Relaxed structures: Fm-3m Mg2Si(110) on R-3m NaScO2(10-14)

3 cells of Mg2Si(110) on 4 of NaScO2(10-14), with [001] along [1-210]; the film is strained by −0.2% and −3.4% in the plane and +1.0% along its normal. The learned potential PET-MAD placed the film on the substrate, for up to three pairs of terminations. DFT then relaxed up to 6 Å on each side of the interface, with the rest of the substrate held and the rest of the film rigid, and the same atoms of each slab alone.

The interface (60 Mg, 32 Na, 64 O, 32 Sc and 30 Si atoms), relaxed in r2SCAN+rVV10:
218
Lattice="6.31 0 0 0 12.9512 0 0 0 51.84" pbc="T T F"
Na 1.578 2.211 6.587
Na 4.733 2.211 6.587
O 3.153 4.053 6.623
O 6.308 4.053 6.623
Na 1.578 8.687 6.587
Na 4.733 8.687 6.587
O 3.153 10.529 6.623
O 6.308 10.529 6.623
O 0.001 0.351 6.845
O 3.156 0.351 6.845
Sc 1.576 5.35 6.817
Sc 4.731 5.35 6.817
O 0.001 6.827 6.845
O 3.156 6.827 6.845
Sc 1.576 11.825 6.817
Sc 4.731 11.825 6.817
O 1.577 5.541 8.842
O 4.732 5.541 8.842
O 1.577 12.017 8.842
O 4.732 12.017 8.842
Sc 3.154 0.523 8.936
Sc 6.309 0.523 8.936
Sc 3.154 6.999 8.936
Sc 6.309 6.999 8.936
Na 3.154 3.714 8.973
Na 6.309 3.714 8.973
Na 3.154 10.19 8.973
Na 6.309 10.19 8.973
O 1.578 1.916 9.094
O 4.733 1.916 9.094
O 1.578 8.392 9.094
O 4.733 8.392 9.094
O 0 0.598 11.078
O 3.155 0.598 11.078
O 0 7.073 11.078
O 3.155 7.073 11.078
Sc 1.577 2.028 11.207
Sc 4.732 2.028 11.207
Na 1.577 5.265 11.207
Na 4.732 5.265 11.207
Sc 1.577 8.503 11.207
Sc 4.732 8.503 11.207
Na 1.577 11.741 11.207
Na 4.732 11.741 11.207
O 0 3.458 11.335
O 3.155 3.458 11.335
O 0 9.933 11.335
O 3.155 9.933 11.335
O 1.577 2.135 13.337
O 4.732 2.135 13.337
O 1.577 8.61 13.337
O 4.732 8.61 13.337
Na 0 0.327 13.466
Na 3.155 0.327 13.466
Sc 0 3.565 13.466
Sc 3.155 3.565 13.466
Na 0 6.803 13.466
Na 3.155 6.803 13.466
Sc 0 10.04 13.466
Sc 3.155 10.04 13.466
O 1.577 4.995 13.594
O 4.732 4.995 13.594
O 1.577 11.47 13.594
O 4.732 11.47 13.594
O 0 3.672 15.596
O 3.155 3.672 15.596
O 0 10.147 15.596
O 3.155 10.147 15.596
Na 1.577 1.864 15.725
Na 4.732 1.864 15.725
Sc 1.577 5.102 15.725
Sc 4.732 5.102 15.725
Na 1.577 8.34 15.725
Na 4.732 8.34 15.725
Sc 1.577 11.577 15.725
Sc 4.732 11.577 15.725
O 0 0.056 15.853
O 3.155 0.056 15.853
O 0 6.532 15.853
O 3.155 6.532 15.853
Sc 0 0.156 17.942
Sc 3.155 0.153 17.935
Na 0 3.404 17.939
Na 3.155 3.403 17.947
O 1.577 5.209 17.855
O 4.732 5.209 17.855
O 1.577 11.685 17.855
O 4.732 11.685 17.855
O 1.579 1.587 18.02
O 4.731 1.587 18.02
Sc 0 6.639 18.041
Sc 3.155 6.639 18.025
Na 0 9.864 18.032
Na 3.155 9.862 18.037
O 1.579 8.045 18.224
O 4.731 8.045 18.224
O 0 0.265 20.003
O 3.155 0.261 20.015
Sc 1.59 1.686 20.114
Sc 4.721 1.687 20.114
O 0 6.737 20.222
O 3.155 6.731 20.23
Na 1.59 11.421 20.24
Na 4.721 11.421 20.24
O 3.155 3.117 20.328
O 0 3.154 20.287
Na 1.587 4.909 20.274
Na 4.723 4.909 20.274
Sc 1.591 8.158 20.404
Sc 4.72 8.158 20.404
O 0.001 9.608 20.492
O 3.155 9.583 20.513
O 1.534 1.684 22.12
O 4.777 1.684 22.12
Na 0 0.019 22.336
Sc 0 3.059 22.32
Na 3.156 0.023 22.361
Sc 3.155 3.002 22.481
Sc 0 9.853 22.527
Na 3.156 6.307 22.644
O 1.54 8.371 22.572
O 4.771 8.371 22.571
Sc 3.156 9.868 22.715
O 1.526 11.261 22.73
O 4.785 11.261 22.729
Na 0 6.295 22.789
O 1.539 4.326 22.859
O 4.772 4.326 22.858
Mg 1.672 12.148 24.858
Mg 4.64 12.149 24.86
Si 3.156 1.583 24.995
Mg 1.669 3.993 24.954
Mg 4.643 3.993 24.954
Mg 1.631 8.079 25.06
Mg 4.681 8.079 25.062
Si 3.156 6.046 25.387
Si 3.157 10.116 25.407
Si 0.002 12.38 27.116
Mg 1.6 1.598 27.153
Mg 4.713 1.598 27.153
Si 0.002 3.777 27.166
Si 0.002 8.082 27.318
Mg 1.58 5.947 27.425
Mg 4.733 5.947 27.425
Mg 1.563 10.225 27.429
Mg 4.75 10.225 27.429
Si 3.157 1.603 29.525
Mg 1.568 3.732 29.527
Mg 4.746 3.732 29.528
Mg 1.569 12.43 29.527
Mg 4.745 12.43 29.527
Si 3.157 5.902 29.641
Mg 1.593 8.081 29.595
Mg 4.721 8.081 29.595
Si 3.157 10.262 29.632
Mg 1.594 1.607 31.816
Mg 4.718 1.607 31.817
Si 0.002 3.765 31.817
Mg 1.594 5.925 31.816
Mg 4.718 5.924 31.817
Si 0.002 8.083 31.817
Mg 1.594 10.242 31.816
Mg 4.718 10.241 31.817
Si 0.002 12.4 31.817
Si 3.157 1.607 34.073
Mg 1.563 3.765 34.074
Mg 4.749 3.766 34.073
Si 3.157 5.924 34.073
Mg 1.563 8.082 34.074
Mg 4.749 8.083 34.073
Si 3.157 10.241 34.073
Mg 1.563 12.399 34.074
Mg 4.749 12.4 34.073
Mg 1.594 1.607 36.33
Mg 4.718 1.607 36.331
Si 0.002 3.765 36.33
Mg 1.594 5.925 36.33
Mg 4.718 5.924 36.331
Si 0.002 8.083 36.33
Mg 1.594 10.242 36.33
Mg 4.718 10.241 36.331
Si 0.002 12.4 36.33
Si 3.157 1.607 38.587
Mg 1.563 3.765 38.588
Mg 4.749 3.766 38.587
Si 3.157 5.924 38.587
Mg 1.563 8.082 38.588
Mg 4.749 8.083 38.587
Si 3.157 10.241 38.587
Mg 1.563 12.399 38.588
Mg 4.749 12.4 38.587
Mg 1.594 1.607 40.844
Mg 4.718 1.607 40.845
Si 0.002 3.765 40.844
Mg 1.594 5.925 40.844
Mg 4.718 5.924 40.845
Si 0.002 8.083 40.844
Mg 1.594 10.242 40.844
Mg 4.718 10.241 40.845
Si 0.002 12.4 40.844
Si 3.157 1.607 43.136
Mg 1.536 3.765 43.113
Mg 4.774 3.765 43.111
Si 3.157 5.924 43.136
Mg 1.536 8.082 43.113
Mg 4.774 8.082 43.111
Si 3.157 10.242 43.136
Mg 1.536 12.399 43.113
Mg 4.774 12.399 43.111
Mg 1.468 1.605 45.264
Mg 4.834 1.604 45.266
Mg 1.468 5.922 45.264
Mg 4.834 5.921 45.266
Mg 1.468 10.239 45.264
Mg 4.834 10.238 45.266
Si 6.306 3.759 45.374
Si 6.306 8.076 45.374
Si 6.306 12.393 45.374

The strained slab of Fm-3m Mg2Si(110) alone (60 Mg and 30 Si atoms), relaxed in r2SCAN+rVV10:
90
Lattice="6.31 0 0 0 12.9512 0 0 0 33.6" pbc="T T F"
Si 3.16 1.619 6.641
Si 3.16 5.937 6.641
Si 3.16 10.253 6.641
Mg 1.688 3.779 6.747
Mg 4.63 3.78 6.748
Mg 1.689 8.096 6.746
Mg 4.63 8.097 6.747
Mg 1.688 12.413 6.747
Mg 4.629 12.415 6.749
Mg 1.628 1.621 8.902
Mg 4.695 1.621 8.901
Si 0.007 3.78 8.874
Mg 1.628 5.939 8.903
Mg 4.695 5.939 8.902
Si 0.007 8.098 8.873
Mg 1.628 10.256 8.903
Mg 4.695 10.256 8.902
Si 0.008 12.415 8.874
Si 3.163 1.622 11.186
Mg 1.577 3.78 11.154
Mg 4.747 3.78 11.155
Si 3.163 5.939 11.186
Mg 1.577 8.098 11.154
Mg 4.747 8.097 11.155
Si 3.163 10.256 11.187
Mg 1.577 12.415 11.155
Mg 4.747 12.414 11.155
Mg 1.6 1.623 13.402
Mg 4.724 1.623 13.402
Si 0.008 3.781 13.402
Mg 1.6 5.94 13.402
Mg 4.724 5.94 13.402
Si 0.008 8.098 13.402
Mg 1.6 10.257 13.402
Mg 4.724 10.257 13.402
Si 0.008 12.415 13.402
Si 3.163 1.623 15.659
Mg 1.569 3.781 15.659
Mg 4.755 3.782 15.659
Si 3.163 5.94 15.659
Mg 1.569 8.098 15.659
Mg 4.755 8.099 15.659
Si 3.163 10.257 15.659
Mg 1.569 12.415 15.659
Mg 4.755 12.416 15.659
Mg 1.6 1.623 17.916
Mg 4.724 1.623 17.916
Si 0.008 3.781 17.916
Mg 1.6 5.94 17.916
Mg 4.724 5.94 17.916
Si 0.008 8.098 17.916
Mg 1.6 10.257 17.916
Mg 4.724 10.257 17.916
Si 0.008 12.415 17.916
Si 3.163 1.623 20.173
Mg 1.569 3.781 20.173
Mg 4.755 3.782 20.172
Si 3.163 5.94 20.173
Mg 1.569 8.098 20.173
Mg 4.755 8.099 20.172
Si 3.163 10.257 20.173
Mg 1.569 12.415 20.173
Mg 4.755 12.416 20.172
Mg 1.6 1.623 22.429
Mg 4.724 1.623 22.43
Si 0.008 3.781 22.43
Mg 1.6 5.94 22.429
Mg 4.724 5.94 22.43
Si 0.008 8.098 22.43
Mg 1.6 10.257 22.429
Mg 4.724 10.257 22.43
Si 0.008 12.415 22.43
Si 3.163 1.623 24.721
Mg 1.542 3.781 24.699
Mg 4.78 3.781 24.697
Si 3.163 5.94 24.721
Mg 1.542 8.098 24.699
Mg 4.78 8.098 24.697
Si 3.163 10.257 24.721
Mg 1.542 12.415 24.699
Mg 4.78 12.415 24.697
Mg 1.474 1.62 26.85
Mg 1.474 5.938 26.85
Mg 1.474 10.255 26.85
Mg 4.84 1.62 26.851
Mg 4.84 5.937 26.851
Mg 4.84 10.254 26.851
Si 0.002 3.775 26.959
Si 0.002 8.092 26.959
Si 0.002 12.409 26.959
